Relaxed crystal structures

Ta3GaC2 (P63/mmc), no spin, relaxed in r2SCAN:
{"group": "P6_3/mmc", "cell": {"a": 3.095, "c": 18.949}, "sites": [["Ta", "2a", 0, 0, 0], ["Ta", "4f", "1/3", "2/3", 0.1356], ["Ga", "2b", 0, 0, 0.25], ["C", "4f", "1/3", "2/3", 0.5689]]}

TiTaC (C2/m), relaxed in r2SCAN:
{"group": "C2/m", "cell": {"a": 10.75, "b": 3.115, "c": 5.266, "beta": 114.37}, "sites": [["Ti", "4i", 0.1284, 0, 0.3136], ["Ta", "4i", 0.3771, 0, 0.1903], ["C", "4i", 0.2484, 0, 0.749]]}
